Relaxed structures: C2/c NdB3O6(10-1) on Pm-3m SrTiO3(100)

1 cell of NdB3O6(10-1) on 4 of SrTiO3(100), with [010] along [010]; the film is strained by −1.0% and −3.5% in the plane and +2.1% along its normal. The learned potential PET-MAD placed the film on the substrate, for up to three pairs of terminations. DFT then relaxed up to 6 Å on each side of the interface, with the rest of the substrate held and the rest of the film rigid, and the same atoms of each slab alone.

The interface (36 B, 12 Nd, 132 O, 20 Sr and 20 Ti atoms), relaxed in r2SCAN+rVV10:
220
Lattice="7.804 0 0 0 7.804 0 0 0 51.2" pbc="T T F"
O 1.948 1.948 6.748
O 5.85 1.948 6.748
O 1.948 5.85 6.748
O 5.85 5.85 6.748
Sr 0.004 0.002 6.957
Sr 3.906 0.002 6.957
Sr 0.004 3.904 6.957
Sr 3.906 3.904 6.957
Ti 1.952 1.952 8.648
Ti 5.854 1.952 8.648
Ti 1.952 5.854 8.648
Ti 5.854 5.854 8.648
O 3.901 1.949 8.694
O 7.803 1.949 8.694
O 1.95 3.9 8.693
O 5.852 3.9 8.693
O 3.901 5.851 8.694
O 7.803 5.851 8.694
O 1.95 7.802 8.693
O 5.852 7.802 8.693
Sr 0.002 0.001 10.702
Sr 3.904 0.001 10.702
O 1.95 1.949 10.66
O 5.852 1.949 10.66
Sr 0.002 3.903 10.702
Sr 3.904 3.903 10.702
O 1.95 5.851 10.66
O 5.852 5.851 10.66
O 1.951 0 12.595
O 5.853 0 12.595
O 0 1.951 12.595
Ti 1.951 1.951 12.595
O 3.902 1.951 12.595
Ti 5.853 1.951 12.595
O 1.951 3.902 12.595
O 5.853 3.902 12.595
O 0 5.853 12.595
Ti 1.951 5.853 12.595
O 3.902 5.853 12.595
Ti 5.853 5.853 12.595
Sr 0 0 14.546
Sr 3.902 0 14.546
O 1.951 1.951 14.546
O 5.853 1.951 14.546
Sr 0 3.902 14.546
Sr 3.902 3.902 14.546
O 1.951 5.853 14.546
O 5.853 5.853 14.546
O 1.951 0 16.497
O 5.853 0 16.497
O 0 1.951 16.497
Ti 1.951 1.951 16.497
O 3.902 1.951 16.497
Ti 5.853 1.951 16.497
O 1.951 3.902 16.497
O 5.853 3.902 16.497
O 0 5.853 16.497
Ti 1.951 5.853 16.497
O 3.902 5.853 16.497
Ti 5.853 5.853 16.497
Sr 0 0 18.448
Sr 3.902 0 18.448
O 1.951 1.951 18.448
O 5.853 1.951 18.448
Sr 0 3.902 18.448
Sr 3.902 3.902 18.448
O 1.951 5.853 18.448
O 5.853 5.853 18.448
O 3.901 5.917 20.346
O 5.922 7.791 20.349
O 1.86 0.002 20.362
O 3.898 1.862 20.395
Ti 1.969 1.961 20.403
Ti 5.854 1.96 20.387
O 7.78 2.018 20.425
O 2.011 3.894 20.373
O 7.778 5.764 20.416
Ti 1.958 5.866 20.387
Ti 5.848 5.887 20.387
O 5.766 3.877 20.471
O 1.955 1.943 22.348
Sr 0.007 3.94 22.344
O 1.993 5.873 22.28
Sr 0.051 0.019 22.354
O 5.795 1.76 22.415
Sr 3.864 3.976 22.395
O 5.736 5.931 22.373
Sr 3.899 7.779 22.388
O 7.751 5.915 24.049
O 2.073 0.011 24.116
O 1.79 3.867 24.066
O 5.88 3.814 24.18
Ti 5.956 5.838 24.249
Ti 2.002 6.014 24.219
O 7.726 1.581 24.338
Ti 5.746 1.986 24.272
Ti 1.994 2.111 24.274
O 3.788 5.631 24.316
O 3.869 2.104 24.537
O 5.574 7.619 24.647
B 7.73 1.488 25.824
O 1.127 2.274 26.149
O 6.378 1.956 26.24
O 1.703 6.206 26.302
O 0.049 0.159 26.377
O 6.431 5.29 26.534
O 2.548 4.046 26.802
B 2.736 5.418 26.791
Nd 4.867 3.528 27.146
Nd 5.571 7.537 27.146
B 1.402 3.215 27.221
O 3.928 5.844 27.18
B 0.948 7.202 27.159
B 7.518 5.181 27.358
O 3.858 1.326 27.569
O 0.281 3.985 27.685
B 2.58 1.263 27.967
O 1.834 0.1 28.071
O 0.104 6.339 28.053
O 1.917 2.436 28.362
O 6.383 0.464 29.43
O 5.808 2.772 29.416
O 4.173 4.313 29.401
O 4.839 6.601 29.508
B 3.842 5.666 29.663
B 6.708 1.791 29.775
O 2.623 5.857 30.131
B 5.03 3.571 30.347
O 0.036 1.982 30.4
Nd 0.908 7.412 30.376
B 5.547 7.465 30.398
Nd 1.788 3.52 30.487
O 2.611 1.157 30.735
O 0.119 5.081 30.661
B 3.849 1.428 31.092
B 6.71 5.349 31.086
O 4.172 2.787 31.25
O 4.859 0.525 31.311
O 5.693 4.449 31.288
O 6.434 6.715 31.324
O 0.41 0.703 32.67
O 0.795 3.055 32.717
O 2.559 4.484 32.743
O 1.72 6.69 32.7
B 2.774 5.856 32.934
B 7.757 1.994 32.962
O 3.955 6.217 33.388
O 6.56 2.108 33.487
Nd 4.845 3.776 33.62
B 1.139 7.64 33.617
B 1.611 3.783 33.657
Nd 5.713 7.647 33.654
O 3.996 1.511 33.783
O 6.599 5.209 33.89
B 2.799 1.624 34.309
B 7.781 5.567 34.342
O 0.195 6.939 34.534
O 1.958 0.564 34.554
O 2.338 2.913 34.602
O 1.03 4.732 34.574
O 5.622 3.015 35.915
O 4.312 4.832 35.885
O 4.697 7.184 35.932
O 6.461 0.808 35.958
B 6.676 2.181 36.149
B 3.856 6.123 36.177
O 0.053 2.542 36.602
O 2.658 6.237 36.702
Nd 0.943 0.101 36.834
B 5.041 3.965 36.832
B 5.513 0.108 36.872
Nd 1.811 3.972 36.869
O 0.094 5.639 36.998
O 2.697 1.534 37.104
B 6.701 5.753 37.523
B 3.879 1.892 37.557
O 4.097 3.264 37.749
O 4.932 1.057 37.789
O 5.86 4.692 37.769
O 6.24 7.042 37.817
O 0.41 1.157 39.099
O 0.795 3.509 39.147
O 1.72 7.144 39.13
O 2.559 4.937 39.172
B 7.754 2.455 39.399
B 2.781 6.305 39.366
O 3.972 6.64 39.804
O 6.557 2.608 39.915
B 1.143 0.297 40.051
Nd 5.709 0.318 40.148
B 1.614 4.232 40.082
Nd 4.842 4.234 40.131
O 4.003 1.914 40.247
O 6.581 5.736 40.313
B 2.795 2.077 40.727
B 7.779 6.034 40.752
O 1.929 1.052 40.995
O 2.375 3.375 41.022
O 0.99 5.154 41.014
O 0.231 7.39 41.002
O 6.359 1.375 42.438
O 4.098 5.278 42.403
O 5.712 3.655 42.484
O 4.764 7.554 42.491
B 6.655 2.702 42.748
B 3.826 6.603 42.777
O 0.061 2.932 43.25
Nd 0.892 0.551 43.367
B 5.49 0.614 43.419
Nd 1.804 4.456 43.379
B 4.977 4.512 43.4
O 2.651 6.826 43.359
O 0.216 6 44.115
O 4.761 1.484 44.246
O 2.435 2.107 44.185
B 3.761 2.382 44.225
O 4.035 3.754 44.225
O 5.687 5.404 44.224
B 6.7 6.291 44.196
O 6.442 7.663 44.24

The strained slab of C2/c NdB3O6(10-1) alone (36 B, 12 Nd and 72 O atoms), relaxed in r2SCAN+rVV10:
120
Lattice="7.804 0 0 0 7.804 0 0 0 32" pbc="T T F"
O 0.22 0.044 7.188
B 7.763 1.423 7.234
O 0.976 2.308 7.203
O 2.66 3.944 7.194
B 2.923 5.324 7.221
O 1.908 6.211 7.191
O 6.441 1.702 7.303
O 4.246 5.604 7.274
B 1.705 3.194 8.019
Nd 4.871 3.27 8.015
B 1.177 7.094 8.009
Nd 5.803 7.169 8.021
O 4.048 0.893 8.081
O 6.624 4.791 8.114
B 2.863 1.104 8.648
B 0.013 5.007 8.66
O 1.912 0.158 8.934
O 0.976 4.069 8.934
O 2.583 2.431 9.014
O 0.296 6.341 8.996
O 6.421 0.396 10.229
O 4.215 4.314 10.213
O 5.785 2.681 10.261
O 4.842 6.59 10.281
B 6.747 1.733 10.52
B 3.888 5.638 10.553
O 0.142 1.951 10.999
O 2.709 5.847 11.089
Nd 1.85 3.491 11.217
B 5.056 3.539 11.17
Nd 0.964 7.397 11.202
B 5.573 7.444 11.195
O 0.155 5.054 11.466
O 2.627 1.145 11.62
B 3.871 1.419 11.931
B 6.747 5.317 11.889
O 4.895 0.518 12.101
O 4.184 2.783 12.074
O 5.738 4.407 12.096
O 6.438 6.676 12.118
O 0.388 0.69 13.477
O 0.773 3.042 13.524
O 1.697 6.677 13.508
O 2.537 4.47 13.55
B 2.752 5.843 13.742
B 7.735 1.98 13.769
O 3.933 6.204 14.195
O 6.537 2.095 14.294
Nd 4.823 3.763 14.427
B 1.117 7.626 14.425
B 1.589 3.77 14.464
Nd 5.691 7.634 14.461
O 3.974 1.497 14.59
O 6.577 5.196 14.697
B 2.776 1.611 15.116
B 7.759 5.554 15.149
O 0.172 6.926 15.341
O 1.936 0.55 15.361
O 2.316 2.9 15.41
O 1.008 4.718 15.381
O 5.599 3.001 16.722
O 4.29 4.818 16.692
O 4.675 7.17 16.739
O 6.439 0.795 16.765
B 6.654 2.167 16.956
B 3.833 6.109 16.984
O 0.03 2.529 17.41
O 2.635 6.223 17.509
Nd 0.921 0.087 17.641
B 5.019 3.951 17.639
B 5.491 0.094 17.679
Nd 1.789 3.958 17.676
O 0.072 5.626 17.805
O 2.675 1.52 17.912
B 6.678 5.739 18.33
B 3.857 1.879 18.364
O 4.91 1.043 18.596
O 4.074 3.251 18.556
O 5.838 4.679 18.576
O 6.218 7.029 18.624
O 0.388 1.143 19.907
O 1.697 7.13 19.937
O 0.773 3.495 19.954
O 2.537 4.924 19.98
B 7.732 2.442 20.207
B 2.759 6.292 20.173
O 3.95 6.627 20.611
O 6.534 2.594 20.722
B 1.12 0.283 20.859
B 1.592 4.219 20.89
Nd 4.82 4.221 20.938
Nd 5.687 0.304 20.956
O 3.981 1.901 21.055
O 6.559 5.722 21.12
B 2.772 2.063 21.534
B 7.757 6.02 21.559
O 1.906 1.039 21.802
O 2.352 3.361 21.829
O 0.968 5.141 21.821
O 0.208 7.377 21.809
O 6.337 1.361 23.246
O 4.076 5.265 23.211
O 5.69 3.641 23.291
O 4.742 7.54 23.298
B 6.633 2.689 23.555
B 3.804 6.59 23.584
O 0.038 2.918 24.058
Nd 0.869 0.538 24.174
B 5.468 0.6 24.226
Nd 1.781 4.442 24.186
B 4.955 4.499 24.208
O 2.628 6.813 24.167
O 0.193 5.987 24.922
O 2.412 2.094 24.993
B 3.738 2.369 25.032
O 4.013 3.741 25.033
O 5.664 5.391 25.031
B 6.677 6.277 25.003
O 6.42 7.65 25.047
O 4.738 1.471 25.054

The interface (36 B, 12 Nd, 132 O, 20 Sr and 20 Ti atoms), relaxed in r2SCAN+rVV10:
220
Lattice="7.804 0 0 0 7.804 0 0 0 51.2" pbc="T T F"
O 1.989 0.035 6.654
O 5.891 0.035 6.654
Ti 1.89 1.905 6.748
Ti 5.792 1.905 6.748
O 0.046 1.979 6.661
O 3.948 1.979 6.661
O 1.989 3.937 6.654
O 5.891 3.937 6.654
Ti 1.89 5.806 6.748
Ti 5.792 5.806 6.748
O 0.046 5.881 6.661
O 3.948 5.881 6.661
Sr 3.867 3.886 8.488
Sr 7.769 3.886 8.488
Sr 3.867 7.787 8.488
Sr 7.769 7.787 8.488
O 1.97 1.957 8.589
O 5.872 1.957 8.589
O 1.97 5.859 8.589
O 5.872 5.859 8.589
O 1.979 0.001 10.54
O 5.881 0.001 10.54
O 0.022 1.952 10.539
O 3.924 1.952 10.539
O 1.979 3.902 10.54
O 5.881 3.902 10.54
O 0.022 5.854 10.539
O 3.924 5.854 10.539
Ti 1.908 1.948 10.556
Ti 5.81 1.948 10.556
Ti 1.908 5.85 10.556
Ti 5.81 5.85 10.556
Sr 0 0 12.478
Sr 3.902 0 12.478
O 1.951 1.951 12.478
O 5.853 1.951 12.478
Sr 0 3.902 12.478
Sr 3.902 3.902 12.478
O 1.951 5.853 12.478
O 5.853 5.853 12.478
O 1.951 0 14.429
O 5.853 0 14.429
O 0 1.951 14.429
Ti 1.951 1.951 14.429
O 3.902 1.951 14.429
Ti 5.853 1.951 14.429
O 1.951 3.902 14.429
O 5.853 3.902 14.429
O 0 5.853 14.429
Ti 1.951 5.853 14.429
O 3.902 5.853 14.429
Ti 5.853 5.853 14.429
Sr 0 0 16.38
Sr 3.902 0 16.38
O 1.951 1.951 16.38
O 5.853 1.951 16.38
Sr 0 3.902 16.38
Sr 3.902 3.902 16.38
O 1.951 5.853 16.38
O 5.853 5.853 16.38
O 1.951 0 18.331
O 5.853 0 18.331
O 0 1.951 18.331
Ti 1.951 1.951 18.331
O 3.902 1.951 18.331
Ti 5.853 1.951 18.331
O 1.951 3.902 18.331
O 5.853 3.902 18.331
O 0 5.853 18.331
Ti 1.951 5.853 18.331
O 3.902 5.853 18.331
Ti 5.853 5.853 18.331
Sr 3.946 0.03 20.249
Sr 7.761 0.033 20.249
Sr 3.948 3.869 20.237
O 1.921 1.942 20.263
O 5.878 1.964 20.26
Sr 7.761 3.865 20.255
O 1.94 5.847 20.303
O 5.872 5.851 20.274
O 3.903 1.972 22.147
Ti 1.948 5.846 22.142
O 5.838 0.004 22.214
O 3.885 5.836 22.25
Ti 1.946 1.938 22.284
Ti 5.849 1.938 22.327
O 7.8 1.942 22.279
O 1.94 3.921 22.258
O 5.868 3.912 22.256
O 0.034 5.863 22.301
Ti 5.871 5.854 22.332
O 1.969 7.769 22.256
Sr 3.866 3.907 23.916
Sr 3.835 7.793 24
O 2.045 1.927 24.12
Sr 0.061 3.876 24.105
Sr 0.027 7.774 24.097
O 5.743 1.948 24.191
O 5.849 5.912 24.187
O 2.038 5.814 24.388
B 2.079 5.817 25.842
O 1.811 4.342 26.328
O 0.998 6.705 26.311
O 0.011 2.845 26.447
O 3.422 6.089 26.369
O 7.142 0.554 26.49
B 6.848 1.914 26.723
O 3.179 1.341 27.171
O 5.636 2.163 27.22
B 0.89 3.687 27.233
B 0.358 7.508 27.256
Nd 3.928 3.767 27.435
Nd 4.917 7.537 27.402
O 5.723 5.197 27.666
B 2.024 1.526 27.81
B 6.977 5.455 28.023
O 1.116 0.56 28.166
O 1.721 2.848 28.209
O 0.206 4.57 28.177
O 7.267 6.807 28.247
O 5.476 0.768 29.605
O 4.77 3.039 29.638
O 3.241 4.721 29.576
O 3.866 7 29.609
B 5.793 2.132 29.759
B 2.915 6.053 29.893
O 7.031 2.385 30.111
O 1.738 6.271 30.422
Nd 0.014 0.034 30.472
B 4.602 0.044 30.541
Nd 0.891 3.913 30.491
B 4.091 3.927 30.536
O 6.967 5.48 30.667
O 1.656 1.577 30.918
B 5.782 5.723 31.182
B 2.895 1.832 31.267
O 3.906 0.919 31.434
O 3.204 3.196 31.437
O 4.803 4.787 31.433
O 5.455 7.066 31.465
O 7.194 1.106 32.761
O 7.58 3.458 32.808
O 1.54 4.887 32.834
O 0.7 7.093 32.791
B 1.755 6.259 33.025
B 6.738 2.397 33.053
O 2.935 6.621 33.479
O 5.54 2.511 33.578
B 0.12 0.239 33.709
Nd 4.693 0.247 33.745
B 0.592 4.186 33.748
Nd 3.826 4.179 33.711
O 2.977 1.914 33.874
O 5.579 5.612 33.981
B 1.779 2.027 34.4
B 6.762 5.971 34.433
O 0.939 0.967 34.645
O 6.979 7.343 34.625
O 1.319 3.317 34.693
O 0.01 5.135 34.665
O 5.442 1.212 36.049
O 4.602 3.418 36.006
O 3.292 5.235 35.976
O 3.678 7.587 36.023
B 5.657 2.584 36.24
B 2.836 6.526 36.268
O 6.837 2.945 36.693
O 1.638 6.64 36.793
Nd 7.728 0.504 36.925
B 4.022 4.368 36.923
B 4.494 0.511 36.963
Nd 0.791 4.375 36.96
O 6.878 6.043 37.089
O 1.677 1.937 37.195
B 2.86 2.296 37.648
B 5.681 6.156 37.614
O 3.077 3.667 37.84
O 3.912 1.46 37.88
O 4.841 5.096 37.86
O 5.221 7.445 37.908
O 7.194 1.56 39.19
O 7.58 3.912 39.238
O 0.7 7.547 39.221
O 1.54 5.341 39.263
B 6.735 2.858 39.49
B 1.762 6.708 39.457
O 2.952 7.044 39.895
O 5.537 3.011 40.006
B 0.123 0.7 40.142
Nd 4.69 0.721 40.239
B 0.594 4.636 40.173
Nd 3.822 4.637 40.222
O 2.983 2.317 40.338
O 5.562 6.139 40.404
B 1.775 2.48 40.818
B 6.76 6.437 40.843
O 0.909 1.456 41.086
O 1.355 3.778 41.113
O 7.775 5.557 41.105
O 7.015 7.794 41.093
O 5.339 1.778 42.529
O 3.078 5.682 42.494
O 3.744 0.153 42.582
O 4.692 4.058 42.575
B 5.636 3.106 42.839
B 2.807 7.007 42.868
O 6.845 3.335 43.341
B 4.47 1.017 43.51
Nd 7.676 0.955 43.458
Nd 0.784 4.859 43.469
B 3.958 4.915 43.491
O 1.631 7.229 43.45
O 7 6.404 44.206
O 5.423 0.263 44.331
O 3.741 1.888 44.338
O 1.415 2.51 44.276
B 2.741 2.786 44.316
O 3.015 4.158 44.316
O 4.667 5.808 44.315
B 5.68 6.694 44.287
